Relaxed point defects in Cd2Ta2O7 (Fd-3m)

Each is one defect in a periodic cell, named by the atoms that it adds and removes. Nearby atoms may have rearranged, and its site needn't be the most stable one. Unless it was free, the lattice is the bulk crystal's, which may come from another functional.

Cd in place of one O atom (Cd17O55Ta16, charge +2), loosely relaxed in r2SCAN:
88
Lattice="0 10.391 0 -10.391 0 0 0 0 10.391" pbc="T T T"
Ta -2.512 2.577 0.019
Cd -2.619 7.773 0.015
Ta -7.814 7.879 0.019
O -1.223 3.867 0.724
O -6.524 9.168 0.724
O -5.936 1.362 1.236
O -9.029 4.456 1.236
O -1.916 1.261 1.335
O -3.836 3.298 1.318
O -3.903 6.488 1.299
O -0.724 6.451 1.314
O -7.092 6.555 1.318
O -9.13 8.475 1.334
O -3.94 9.667 1.314
O -6.452 3.94 1.843
O -1.303 9.088 1.938
Cd -9.908 0.483 2.115
Ta -5.152 2.648 2.566
Cd -0.031 3.133 2.629
Ta -7.743 5.239 2.566
Ta -0.032 7.717 2.629
Cd -7.258 10.36 2.629
Ta -2.674 10.359 2.629
Cd -2.671 5.251 2.65
Cd -5.14 7.721 2.65
O -3.939 1.284 3.322
O -9.106 6.453 3.323
O -6.524 1.874 3.821
O -8.517 3.868 3.821
O -1.302 0.659 3.899
O -4.519 3.887 3.912
O -6.503 5.873 3.911
O -1.331 7.062 3.928
O -9.732 9.089 3.899
O -3.329 9.061 3.928
O -1.422 4.021 4.019
O -6.371 8.969 4.019
O -9.129 1.262 4.514
O -3.927 6.464 4.51
Ta -7.814 2.577 5.109
Cd -2.619 2.583 5.216
Ta -5.229 5.162 5.237
Cd -7.808 7.773 5.216
Ta -2.635 7.756 5.233
Cd -0.054 5.25 5.267
Cd -5.141 10.337 5.267
Ta -0.031 10.36 5.272
O -6.527 3.864 5.879
O -1.331 9.06 5.927
O -7.092 1.28 6.433
O -9.111 3.299 6.434
O -3.903 1.297 6.499
O -0.725 1.285 6.535
O -3.926 4.45 6.523
O -9.094 6.489 6.499
O -5.941 6.466 6.523
O -1.911 6.464 6.525
O -3.927 8.48 6.525
O -9.106 9.666 6.535
O -1.314 3.888 7.116
O -6.503 9.078 7.115
Ta -7.743 0.031 7.749
Ta -10.36 2.648 7.749
Cd -0.053 7.72 7.739
Cd -2.671 10.338 7.739
Cd -5.168 2.619 7.766
Cd -7.772 5.223 7.766
Ta -2.639 5.162 7.826
Ta -5.229 7.752 7.826
O -9.031 1.36 8.53
O -3.925 6.466 8.539
O -6.419 3.972 9.015
O -1.422 8.969 8.967
O -6.454 0.756 9.05
O -1.224 1.874 9.12
O -9.635 3.937 9.051
O -3.282 3.864 9.125
O -1.313 5.872 9.101
O -6.527 7.109 9.125
O -4.519 9.078 9.101
O -8.517 9.167 9.12
O -3.837 1.28 9.689
O -9.111 6.554 9.689
Cd -0.032 10.359 9.853
Ta -5.152 0.032 10.341
Cd -7.684 2.707 10.284
Ta -10.359 5.239 10.341
Cd -5.17 5.221 10.368

Cd in place of one O atom (Cd17O55Ta16, charge +4), loosely relaxed in r2SCAN:
88
Lattice="0 10.391 0 -10.391 0 0 0 0 10.391" pbc="T T T"
Cd -0.395 0.062 0.097
Ta -2.611 2.761 0.136
Ta -7.696 7.784 0.064
Cd -7.866 0.607 0.35
O -1.302 4.085 0.78
O -6.3 9.25 0.778
O -3.501 9.487 0.978
O -9.06 4.501 1.231
O -0.592 6.683 1.25
O -6.978 6.441 1.31
O -3.834 6.51 1.318
O -3.918 3.461 1.423
O -1.899 1.461 1.471
O -8.86 8.53 1.475
O -9.376 1.058 1.637
O -6.629 3.541 1.72
O -1.138 9.256 2.028
O -4.418 0.98 2.461
Ta -7.813 5.159 2.589
Cd -2.547 5.247 2.63
Cd -5.179 7.732 2.617
Ta -10.295 7.875 2.638
Ta -2.652 10.375 2.551
Ta -5.212 2.689 2.711
Cd -0.066 2.66 2.691
Cd -7.908 10.309 3.113
O -8.973 6.492 3.323
O -6.243 5.447 3.665
O -6.564 1.799 3.849
O -1.264 7.101 3.839
O -3.366 9.06 3.786
O -8.516 3.853 3.872
O -1.294 3.953 3.963
O -6.459 8.943 4.027
O -1.572 0.734 4.06
O -4.355 3.549 4.122
O -9.681 9.066 4.099
O -3.866 6.366 4.442
O -9.206 1.294 4.574
Ta -2.606 7.743 5.111
Ta -7.844 2.605 5.219
Ta -5.138 5.099 5.222
Cd -0.027 5.217 5.231
Ta -0.162 0.045 5.251
Cd -7.868 7.791 5.255
Cd -5.206 10.318 5.272
Cd -2.51 2.647 5.351
O -6.514 3.859 5.872
O -1.388 9.065 5.915
O -3.996 8.429 6.318
O -5.962 6.443 6.391
O -1.92 6.46 6.42
O -7.064 1.268 6.483
O -3.89 1.256 6.49
O -9.101 3.265 6.526
O -3.882 4.428 6.547
O -9.144 6.521 6.5
O -0.718 1.275 6.656
O -9.215 9.745 6.651
O -1.275 3.881 7.149
O -6.545 9.063 7.124
Cd -7.791 5.238 7.637
Ta -7.813 0.005 7.742
Ta -5.212 7.714 7.655
Cd -2.544 10.334 7.671
Cd -5.157 2.567 7.773
Ta -2.564 5.208 7.777
Cd -0.007 7.834 7.787
Ta -10.374 2.609 7.914
O -3.864 6.546 8.447
O -8.95 1.418 8.628
O -4.353 9.184 8.799
O -6.289 4.154 8.855
O -1.243 5.983 9.042
O -9.644 4.046 9.057
O -6.367 7.215 9.147
O -1.304 9.091 9.052
O -6.368 0.753 9.183
O -3.246 3.987 9.166
O -1.237 1.993 9.282
O -8.355 9.227 9.265
O -9.008 6.603 9.735
O -3.921 1.433 9.88
Cd -7.748 3.303 10.144
Ta -4.872 10.205 10.211
Cd -5.056 5.319 10.324
Cd -2.498 7.676 10.347
Ta -0.012 5.324 10.387

Cd in place of one O atom (Cd17O55Ta16, charge -2, atomic moments summing to 1.2 μB), loosely relaxed in r2SCAN:
88
Lattice="0 10.391 0 -10.391 0 0 0 0 10.391" pbc="T T T"
Ta -2.596 2.59 0.002
Ta -7.8 7.794 0
O -1.287 3.895 0.689
O -6.486 9.089 0.683
Cd -8.975 1.339 1.259
O -5.758 1.314 1.283
O -1.983 1.282 1.302
O -3.864 3.336 1.315
O -9.066 4.636 1.261
O -7.045 6.515 1.304
O -3.9 6.491 1.304
O -0.763 6.484 1.304
O -9.102 8.38 1.313
O -3.895 9.633 1.299
O -6.441 3.945 1.924
O -1.32 9.065 1.907
Ta -5.189 2.604 2.598
Ta -7.791 5.207 2.596
Cd -2.647 5.231 2.614
Cd -5.156 7.74 2.62
Ta -0.019 7.771 2.607
Ta -2.617 10.38 2.602
Cd -0.228 2.768 2.801
Cd -7.642 10.115 2.871
O -3.885 1.302 3.348
O -9.102 6.482 3.349
O -1.311 0.677 3.909
O -6.478 1.912 3.9
O -8.481 3.885 3.87
O -4.468 3.899 3.919
O -6.495 5.918 3.912
O -1.316 7.064 3.914
O -9.712 9.064 3.916
O -3.314 9.079 3.911
O -1.457 4.044 4.041
O -6.323 8.913 4.073
O -3.904 6.492 4.485
O -9.094 1.275 4.603
Ta -7.798 2.594 5.191
Cd -2.654 2.611 5.228
Ta -5.204 5.189 5.191
Cd -0.039 5.235 5.237
Ta -2.606 7.789 5.199
Cd -5.156 10.366 5.246
Ta -0.015 10.376 5.212
Cd -7.77 7.732 5.256
O -6.505 3.909 5.885
O -1.311 9.069 5.923
O -7.043 1.293 6.474
O -3.9 1.29 6.494
O -0.765 1.292 6.489
O -9.117 3.345 6.456
O -3.917 4.482 6.506
O -9.114 6.49 6.493
O -5.91 6.491 6.497
O -1.898 6.487 6.497
O -3.9 8.504 6.498
O -9.095 9.628 6.495
O -1.33 3.899 7.059
O -6.491 9.075 7.067
Cd -5.156 2.606 7.74
Cd -7.768 5.259 7.727
Ta -0.014 2.609 7.768
Ta -2.611 5.188 7.799
Cd -0.036 7.747 7.752
Ta -5.202 7.797 7.8
Ta -7.792 10.387 7.776
Cd -2.646 10.374 7.757
O -9.073 1.327 8.343
O -3.915 6.481 8.505
O -6.288 4.111 8.875
O -1.453 8.946 8.944
O -6.448 0.668 9.043
O -9.728 3.939 9.041
O -1.293 1.901 9.08
O -3.286 3.895 9.092
O -1.327 5.924 9.084
O -6.503 7.103 9.079
O -8.485 9.111 9.095
O -4.467 9.067 9.092
O -3.871 1.281 9.649
O -9.114 6.524 9.638
Cd -7.577 2.891 10.085
Cd -0.22 10.191 10.214
Cd -5.155 5.245 10.379
Ta -0.012 5.212 10.375
Cd -2.651 7.761 10.379
Ta -5.193 10.388 10.384

Cd in place of one O atom (Cd17O55Ta16, charge +3, atomic moments summing to 0.6 μB), loosely relaxed in r2SCAN:
88
Lattice="0 10.391 0 -10.391 0 0 0 0 10.391" pbc="T T T"
Cd -2.621 7.77 0.037
Ta -2.447 2.539 0.058
Ta -7.852 7.944 0.058
O -1.115 3.834 0.721
O -6.558 9.277 0.72
O -5.975 1.478 1.12
O -8.914 4.415 1.121
O -0.687 6.419 1.327
O -3.898 6.493 1.322
O -3.972 9.704 1.328
O -1.738 1.214 1.379
O -3.713 3.251 1.376
O -7.14 6.678 1.376
O -9.178 8.654 1.378
O -6.309 4.082 1.808
O -1.372 9.019 1.968
Cd -9.993 0.398 2.199
Ta -5.145 2.669 2.543
Ta -7.723 5.247 2.543
Cd -0.044 3.194 2.643
Cd -7.197 10.347 2.643
Cd -2.703 5.241 2.683
Cd -5.149 7.688 2.683
Ta -0.06 7.688 2.656
Ta -2.703 10.331 2.656
O -3.97 1.27 3.285
O -9.121 6.422 3.285
O -6.555 1.878 3.714
O -8.514 3.837 3.714
O -4.53 3.863 3.933
O -6.527 5.861 3.933
O -1.35 7.044 3.947
O -3.348 9.041 3.948
O -1.369 0.628 3.965
O -1.445 4.024 4.044
O -6.368 8.946 4.044
O -9.763 9.023 3.964
O -9.174 1.218 4.334
O -3.95 6.441 4.535
Ta -7.851 2.541 5.045
Cd -2.621 2.559 5.217
Cd -7.833 7.771 5.218
Ta -5.257 5.134 5.256
Cd -0.085 5.244 5.301
Ta -2.662 7.729 5.261
Cd -5.148 10.306 5.301
Ta -0.059 10.332 5.299
O -6.574 3.817 5.817
O -1.349 9.042 5.944
O -7.14 1.221 6.311
O -9.17 3.251 6.311
O -3.898 1.277 6.497
O -1.936 6.441 6.548
O -9.114 6.493 6.497
O -3.95 8.455 6.548
O -0.687 1.271 6.566
O -3.966 4.424 6.564
O -5.967 6.425 6.564
O -9.12 9.704 6.566
O -1.336 3.863 7.126
O -6.528 9.055 7.126
Ta -7.723 0.054 7.742
Cd -5.151 2.619 7.748
Ta -10.337 2.668 7.743
Cd -7.771 5.24 7.748
Cd -0.085 7.688 7.746
Cd -2.703 10.306 7.746
Ta -2.658 5.134 7.854
Ta -5.257 7.733 7.855
O -8.916 1.475 8.572
O -3.966 6.425 8.564
O -6.31 0.79 8.907
O -9.601 4.08 8.907
O -6.367 4.024 8.966
O -1.445 8.945 8.965
O -1.334 5.861 9.125
O -4.53 9.056 9.125
O -1.118 1.876 9.151
O -3.218 3.817 9.171
O -6.574 7.173 9.171
O -8.515 9.273 9.151
O -3.715 1.222 9.737
O -9.168 6.676 9.737
Cd -0.045 10.346 9.795
Cd -7.623 2.768 10.222
Ta -5.146 0.054 10.32
Ta -10.336 5.244 10.32
Cd -5.149 5.242 10.369

Cd in place of one O atom (Cd17O55Ta16, charge -1, atomic moments summing to 0.6 μB), loosely relaxed in r2SCAN:
88
Lattice="0 10.391 0 -10.391 0 0 0 0 10.391" pbc="T T T"
O -6.48 9.084 0.615
O -1.275 3.876 0.691
O -9.08 4.56 1.235
O -5.75 1.326 1.275
O -1.949 1.302 1.281
O -3.859 3.358 1.308
O -7.085 6.52 1.295
O -3.89 6.481 1.278
O -0.766 6.48 1.297
O -9.128 8.419 1.285
O -3.9 9.656 1.291
Cd -8.62 1.064 1.473
O -6.467 3.934 1.871
O -1.306 9.106 1.861
Ta -2.648 0 2.592
Ta -5.201 2.629 2.59
Cd -0.271 2.644 2.56
Ta -7.818 5.2 2.572
Cd -2.625 5.22 2.606
Cd -5.124 7.677 2.635
Ta -0.03 7.8 2.588
Cd -7.417 9.933 3.098
O -3.884 1.317 3.327
O -9.108 6.489 3.304
O -8.533 3.877 3.842
O -1.284 0.727 3.857
O -6.467 1.985 3.91
O -4.443 3.914 3.905
O -1.369 3.954 3.933
O -6.505 5.849 3.89
O -1.33 7.054 3.89
O -9.768 9.037 3.943
O -3.26 9.095 3.905
O -6.141 8.717 4.273
O -3.903 6.493 4.497
O -9.117 1.303 4.574
Ta -0.027 0.003 5.186
Ta -7.817 2.607 5.175
Cd -2.638 2.625 5.196
Ta -5.211 5.188 5.187
Cd -0.013 5.199 5.172
Ta -2.592 7.787 5.199
Cd -7.778 7.685 5.303
Cd -5.112 10.345 5.319
O -6.521 3.919 5.901
O -1.325 9.095 5.931
O -7.08 1.305 6.47
O -3.888 1.324 6.506
O -0.773 1.301 6.488
O -9.127 3.36 6.458
O -3.924 4.475 6.505
O -9.154 6.483 6.499
O -5.908 6.491 6.5
O -1.887 6.494 6.496
O -3.895 8.493 6.503
O -9.098 9.671 6.484
O -1.347 3.903 7.052
O -6.495 9.101 7.135
Cd -5.195 2.631 7.729
Ta -0.034 2.621 7.747
Cd -7.795 5.254 7.734
Ta -7.818 0.019 7.781
Ta -2.62 5.21 7.777
Ta -5.208 7.8 7.805
Cd -0.018 7.804 7.782
Cd -2.631 10.379 7.762
O -9.093 1.35 8.4
O -3.919 6.484 8.515
O -6.382 4.056 8.934
O -9.723 3.944 9.033
O -1.38 9.042 9.021
O -6.482 0.721 9.062
O -1.288 1.907 9.091
O -3.309 3.909 9.08
O -1.341 5.921 9.084
O -6.518 7.091 9.073
O -8.534 9.136 9.099
O -4.447 9.084 9.081
O -3.868 1.289 9.632
O -9.123 6.519 9.632
Cd -7.775 2.88 10.1
Cd -0.285 0.041 10.31
Ta -5.207 0.008 10.363
Ta -2.644 2.619 10.365
Ta -0.029 5.228 10.367
Cd -5.195 5.256 10.362
Ta -7.821 7.813 10.381
Cd -2.638 7.788 10.367

Cd in place of one Ta atom (Cd17O56Ta15, charge -3), loosely relaxed in r2SCAN:
88
Lattice="0 10.391 0 -10.391 0 0 0 0 10.391" pbc="T T T"
Ta -5.197 0 0.002
Cd 0.001 0 -0.001
Cd -7.773 2.616 0.034
Ta -2.592 2.59 0
Ta -0.002 5.196 -0.001
O -1.285 3.884 0.723
O -6.507 9.104 0.721
O -3.932 3.26 1.225
O -7.131 6.456 1.219
O -3.907 6.484 1.228
O -9.086 1.307 1.309
O -5.892 1.296 1.306
O -1.859 1.303 1.305
O -9.09 4.499 1.299
O -0.723 6.509 1.283
O -9.088 8.533 1.301
O -3.881 9.665 1.282
O -6.473 3.916 1.939
O -1.306 9.085 1.856
Cd -7.772 0.034 2.613
Cd -10.356 2.618 2.618
Ta -5.152 2.639 2.637
Ta -7.752 5.237 2.632
Ta 0 7.799 2.593
Ta -2.593 10.389 2.596
Cd -2.657 5.195 2.655
Cd -5.192 7.732 2.656
O -3.935 1.221 3.261
O -9.162 6.461 3.259
O -4.21 3.794 3.795
O -6.592 6.177 3.786
O -1.282 0.723 3.883
O -6.464 1.95 3.93
O -8.446 3.928 3.923
O -1.232 3.904 3.904
O -1.217 7.127 3.935
O -9.665 9.111 3.88
O -6.486 9.16 3.901
O -3.262 9.167 3.934
O -3.786 6.598 4.2
O -9.089 1.304 4.503
Ta -10.389 0.001 5.195
Ta -7.754 2.642 5.235
Cd -2.659 2.658 5.197
Cd -5.192 5.203 5.2
Cd -0.002 5.194 5.195
Cd -7.736 7.73 5.188
Ta -2.634 7.752 5.155
Cd -5.194 10.389 5.195
O -1.297 9.085 5.888
O -6.605 3.804 6.183
O -7.128 1.235 6.464
O -3.906 1.229 6.487
O -0.726 1.279 6.511
O -9.172 3.263 6.456
O -9.165 6.487 6.484
O -1.951 6.46 6.464
O -3.923 8.439 6.464
O -9.103 9.669 6.506
O -3.795 4.203 6.599
O -6.192 6.612 6.591
O -1.225 3.932 7.13
O -6.446 9.183 7.13
Cd -5.201 2.656 7.73
Cd -7.736 5.201 7.731
Ta -7.796 0.003 7.797
Ta -10.39 2.592 7.796
Ta -2.639 5.149 7.758
Ta -5.239 7.757 7.755
Cd -0.036 7.774 7.774
Cd -2.618 10.359 7.776
O -3.929 6.464 8.438
O -9.084 1.308 8.537
O -6.51 0.726 9.114
O -1.304 1.857 9.088
O -9.671 3.885 9.107
O -1.308 5.893 9.092
O -8.531 9.088 9.083
O -4.498 9.086 9.091
O -1.306 9.085 9.082
O -6.487 3.907 9.156
O -3.265 3.931 9.168
O -6.461 7.127 9.163
O -3.883 1.281 9.669
O -9.111 6.509 9.664
Cd -5.196 5.194 10.387
Ta -7.8 7.798 10.388
Cd -2.617 7.775 10.358

Cd in place of one Ta atom (Cd17O56Ta15, charge -2, atomic moments summing to 0.9 μB), loosely relaxed in r2SCAN:
88
Lattice="0 10.391 0 -10.391 0 0 0 0 10.391" pbc="T T T"
Cd 0.001 0.001 0.001
Cd -7.776 2.606 0.01
Ta -7.8 7.799 0
Ta -5.196 10.389 0.002
O -1.284 3.879 0.717
O -6.512 9.108 0.722
O -3.928 3.263 1.227
O -7.127 6.467 1.237
O -3.905 6.483 1.249
O -9.083 1.307 1.304
O -5.889 1.3 1.306
O -1.861 1.299 1.307
O -9.086 4.501 1.299
O -0.724 6.502 1.285
O -9.092 8.532 1.306
O -3.885 9.66 1.283
O -1.308 9.08 1.853
O -6.464 3.924 1.956
Cd -7.77 0.013 2.584
Cd -10.378 2.614 2.586
Ta -5.15 2.629 2.632
Ta -7.764 5.229 2.624
Ta -0.004 7.793 2.59
Ta -2.597 10.384 2.589
Cd -2.653 5.182 2.656
Cd -5.203 7.736 2.656
O -3.933 1.214 3.273
O -9.16 6.464 3.273
O -4.212 3.794 3.799
O -6.584 6.164 3.804
O -1.293 0.701 3.891
O -6.458 1.949 3.934
O -8.45 3.929 3.925
O -1.225 3.896 3.899
O -1.271 7.112 3.908
O -9.684 9.095 3.892
O -3.276 9.114 3.908
O -6.493 9.16 3.9
O -3.83 6.554 4.266
O -9.085 1.305 4.491
Ta -10.388 0 5.195
Cd -5.193 -0.001 5.196
Ta -7.779 2.615 5.206
Cd -2.654 2.656 5.192
Cd -5.195 5.2 5.194
Cd -0.002 5.195 5.196
Cd -7.742 7.735 5.189
Ta -2.609 7.779 5.186
O -1.298 9.084 5.901
O -6.564 3.849 6.121
O -3.895 1.232 6.49
O -7.113 1.289 6.494
O -0.703 1.292 6.499
O -9.121 3.28 6.482
O -9.168 6.496 6.49
O -1.944 6.458 6.462
O -3.927 8.444 6.463
O -9.089 9.691 6.497
O -3.807 4.224 6.577
O -6.184 6.61 6.581
O -1.232 3.926 7.114
O -6.447 9.189 7.119
Cd -5.191 2.655 7.727
Cd -7.739 5.213 7.731
Ta -7.792 0.01 7.803
Ta -10.386 2.597 7.8
Ta -2.63 5.158 7.763
Ta -5.242 7.764 7.758
Cd -0.013 7.778 7.803
Cd -2.619 10.379 7.808
O -3.939 6.456 8.426
O -9.082 1.313 8.54
O -6.507 0.728 9.117
O -1.3 1.858 9.082
O -9.672 3.89 9.105
O -6.486 3.909 9.137
O -3.269 3.916 9.146
O -1.314 5.89 9.091
O -8.53 9.093 9.083
O -4.501 9.08 9.093
O -1.305 9.085 9.087
O -6.47 7.125 9.156
O -3.877 1.274 9.67
O -9.115 6.514 9.671
Ta -2.594 2.589 10.389
Cd -5.195 5.196 10.387
Ta -0.003 5.195 10.39
Cd -2.615 7.787 10.379

Ta in place of one O atom (Cd16O55Ta17, charge +1), loosely relaxed in r2SCAN:
88
Lattice="0 10.391 0 -10.391 0 0 0 0 10.391" pbc="T T T"
Ta -7.719 7.757 0.036
Ta -5.15 10.317 0.02
Ta -10.142 2.357 0.25
O -1.208 3.808 0.648
O -6.402 9.011 0.709
O -9.149 4.372 1.249
O -5.697 1.286 1.298
O -1.781 1.355 1.255
O -3.863 3.374 1.329
O -7.101 6.38 1.275
O -3.915 6.51 1.344
O -0.774 6.472 1.324
O -9.063 8.326 1.325
O -3.771 9.691 1.262
Cd -8.48 0.697 1.923
O -6.473 3.828 1.912
O -1.217 9.084 1.922
Ta -2.496 0.041 2.56
Ta -7.835 5.089 2.561
Cd -5.185 7.789 2.647
Ta -5.162 2.567 2.661
Cd -2.634 5.225 2.676
Ta -10.356 7.764 2.665
Cd -0.054 2.642 3.021
O -3.787 1.327 3.296
O -9.124 6.379 3.291
O -1.238 0.685 3.932
O -6.434 1.878 3.949
O -8.478 3.826 3.92
O -4.443 3.895 3.912
O -6.527 5.786 3.878
O -1.305 7.047 3.91
O -3.201 9.114 3.864
O -9.68 9.007 3.986
O -1.398 3.997 4.082
O -6.311 8.907 4.077
O -3.91 6.498 4.486
O -9.082 1.277 4.667
Ta -7.724 2.558 5.226
Cd -2.698 2.606 5.218
Ta -5.222 5.208 5.163
Cd -0.015 5.294 5.22
Cd -7.74 7.787 5.202
Ta -2.62 7.819 5.159
Ta -10.364 10.32 5.235
Cd -5.187 10.334 5.2
O -6.46 3.882 5.931
O -1.307 9.063 5.939
O -3.916 1.243 6.474
O -9.042 3.365 6.534
O -3.894 4.456 6.483
O -9.043 6.509 6.476
O -5.89 6.488 6.49
O -1.879 6.491 6.481
O -3.912 8.487 6.477
O -0.771 1.245 6.552
O -7.097 1.311 6.593
O -9.122 9.691 6.612
O -1.301 3.901 7.117
O -6.525 9.102 7.198
Ta -0.01 2.616 7.634
Cd -5.164 2.605 7.696
Ta -2.647 5.239 7.739
Cd -0.01 7.762 7.697
Cd -7.71 5.224 7.759
Ta -5.223 7.818 7.772
Cd -2.625 10.309 7.763
Ta -7.832 0.036 7.896
O -3.897 6.489 8.522
O -9.135 1.346 8.619
O -6.313 3.989 8.991
O -1.386 8.905 8.995
O -6.454 0.681 9.146
O -3.278 3.897 9.073
O -1.299 5.853 9.071
O -6.465 7.044 9.094
O -4.433 9.061 9.083
O -1.197 1.956 9.19
O -9.736 3.8 9.188
O -8.466 9.074 9.168
O -3.839 1.249 9.609
O -9.051 6.462 9.618
Cd -7.368 2.632 10.344
Cd -0.04 9.977 10.349
Ta -2.754 2.617 10.369
Cd -5.165 5.286 10.373
Ta -0.015 5.359 10.372
Cd -2.69 7.765 10.377

Ta in place of one O atom (Cd16O55Ta17, charge +3, atomic moments summing to 1.5 μB), loosely relaxed in r2SCAN:
88
Lattice="0 10.391 0 -10.391 0 0 0 0 10.391" pbc="T T T"
Cd -7.31 2.578 0.02
Ta -7.703 7.735 0.045
Cd -10.373 9.904 0.015
Ta -5.135 10.31 0.038
Ta -10.193 2.394 0.195
O -1.224 3.826 0.63
O -6.347 8.953 0.76
O -1.649 1.384 1.216
O -9.17 4.245 1.202
O -7.131 6.306 1.231
O -3.701 9.733 1.221
O -3.876 3.347 1.326
O -3.911 6.508 1.322
O -0.749 6.488 1.304
O -5.775 1.198 1.401
O -8.982 8.381 1.408
O -6.492 3.757 1.903
O -1.153 9.099 1.909
Cd -7.85 0.05 2.543
Ta -2.434 0.066 2.53
Ta -7.857 5.03 2.532
Cd -5.189 7.801 2.629
Ta -5.134 2.557 2.682
Cd -2.632 5.221 2.656
Ta -10.351 7.731 2.676
Cd -10.377 2.576 3.077
O -9.177 6.287 3.248
O -3.701 1.372 3.26
O -6.578 5.797 3.834
O -3.209 9.164 3.821
O -1.15 0.681 3.888
O -8.476 3.735 3.872
O -4.472 3.929 3.9
O -1.34 7.072 3.884
O -6.498 9.1 3.887
O -6.346 1.836 4.038
O -1.381 3.979 4.041
O -9.631 8.932 4.044
O -3.976 6.565 4.442
O -8.979 1.178 4.602
Ta -5.259 5.247 5.136
Ta -2.652 7.852 5.127
Ta -7.709 2.549 5.249
Cd -2.699 2.635 5.217
Cd -0.031 5.291 5.21
Cd -7.754 7.798 5.195
Cd -5.186 10.358 5.184
Ta -10.346 10.299 5.25
O -6.501 3.926 5.912
O -1.328 9.08 5.907
O -1.921 6.519 6.447
O -5.943 6.559 6.432
O -3.966 8.543 6.42
O -3.911 1.273 6.48
O -0.746 1.262 6.508
O -9.088 3.345 6.479
O -3.937 4.507 6.462
O -9.066 6.507 6.475
O -7.138 1.372 6.686
O -9.161 9.724 6.685
O -1.341 3.908 7.104
O -6.565 9.161 7.188
Ta -0.044 2.638 7.606
Cd -5.18 2.628 7.697
Ta -2.685 5.281 7.704
Cd -0.033 7.769 7.691
Ta -5.25 7.858 7.74
Cd -7.722 5.232 7.755
Cd -2.627 10.331 7.764
Ta -7.859 0.062 7.955
O -3.92 6.536 8.48
O -9.18 1.379 8.737
O -6.353 3.98 9.007
O -1.313 5.874 9.048
O -1.379 8.942 9.004
O -3.306 3.934 9.069
O -6.484 7.077 9.066
O -4.467 9.097 9.057
O -6.498 0.691 9.232
O -1.232 1.962 9.162
O -9.757 3.816 9.157
O -8.474 9.104 9.243
O -3.887 1.284 9.64
O -9.066 6.49 9.635
Ta -2.776 2.65 10.341
Ta -0.034 5.374 10.339
Cd -5.177 5.291 10.357
Cd -2.695 7.772 10.356

Ta in place of one O atom (Cd16O55Ta17, charge +5), loosely relaxed in r2SCAN:
88
Lattice="0 10.391 0 -10.391 0 0 0 0 10.391" pbc="T T T"
Ta -7.84 7.765 0.134
O -1.318 3.976 0.66
O -9.245 1.45 1.145
O -1.865 1.378 1.215
O -3.943 3.311 1.189
O -9.088 4.523 1.204
O -3.803 6.39 1.198
O -0.653 6.564 1.222
O -6.361 9.497 1.223
O -3.859 9.782 1.31
O -7.063 6.469 1.41
O -8.951 8.487 1.555
O -6.575 3.75 1.787
O -1.158 9.128 1.85
Cd -8.272 0.075 2.519
Ta -2.303 0.089 2.509
Cd -0.031 2.718 2.521
Ta -5.144 2.757 2.542
Ta -7.864 5.081 2.612
Cd -2.536 5.196 2.58
Cd -5.246 7.238 2.599
Ta -0.008 7.703 2.675
Ta -5.24 10.201 2.792
O -3.855 1.291 3.207
O -9.258 6.252 3.33
O -6.357 1.38 3.498
O -3.513 9.253 3.74
O -8.413 3.609 3.754
O -4.392 3.931 3.835
O -1.51 7.173 3.778
O -1.151 0.746 3.855
O -1.278 3.922 3.882
O -6.621 5.802 3.973
O -6.299 9.028 3.964
O -9.693 8.877 4.109
O -8.946 1.037 4.5
O -4.072 6.55 4.472
Ta -2.777 7.895 5.094
Ta -7.837 2.461 5.22
Cd -2.544 2.634 5.212
Cd -0.048 5.217 5.208
Cd -7.804 7.755 5.234
Ta -5.226 5.149 5.253
Ta -0.006 10.311 5.283
O -6.331 3.605 5.642
O -1.507 9.209 5.814
Cd -5.242 10.388 5.752
O -0.652 1.374 6.42
O -9.01 3.274 6.412
O -2.007 6.615 6.372
O -4.068 8.517 6.444
O -7.06 1.187 6.521
O -3.872 4.517 6.465
O -9.141 6.493 6.495
O -3.8 1.4 6.598
O -5.976 6.347 6.642
O -9.255 9.657 6.734
O -1.232 3.999 6.989
O -6.617 9.016 7.187
Ta -2.532 5.294 7.693
Cd -2.535 0.014 7.79
Ta -0.023 2.642 7.76
Cd -5.148 2.728 7.775
Cd -7.889 5.202 7.785
Ta -5.225 7.735 7.842
Cd -0.05 7.778 7.769
Ta -7.863 10.375 7.906
O -9.089 1.39 8.464
O -3.871 6.522 8.472
O -1.319 1.934 9.008
O -9.669 4.009 8.976
O -6.497 3.985 9.002
O -3.254 3.977 9.009
O -1.232 5.997 8.988
O -4.396 9.149 9.065
O -1.28 9.104 9.065
O -6.576 0.811 9.239
O -6.334 7.342 9.382
O -8.412 9.231 9.376
O -3.944 1.406 9.675
O -9.012 6.574 9.711
Ta -5.147 0.057 10.235
Cd -0.033 0.075 10.268
Cd -7.852 2.701 10.286
Ta -2.605 2.702 10.282
Cd -5.148 5.211 10.26
Ta -0.024 5.225 10.344
Cd -2.546 7.777 10.357
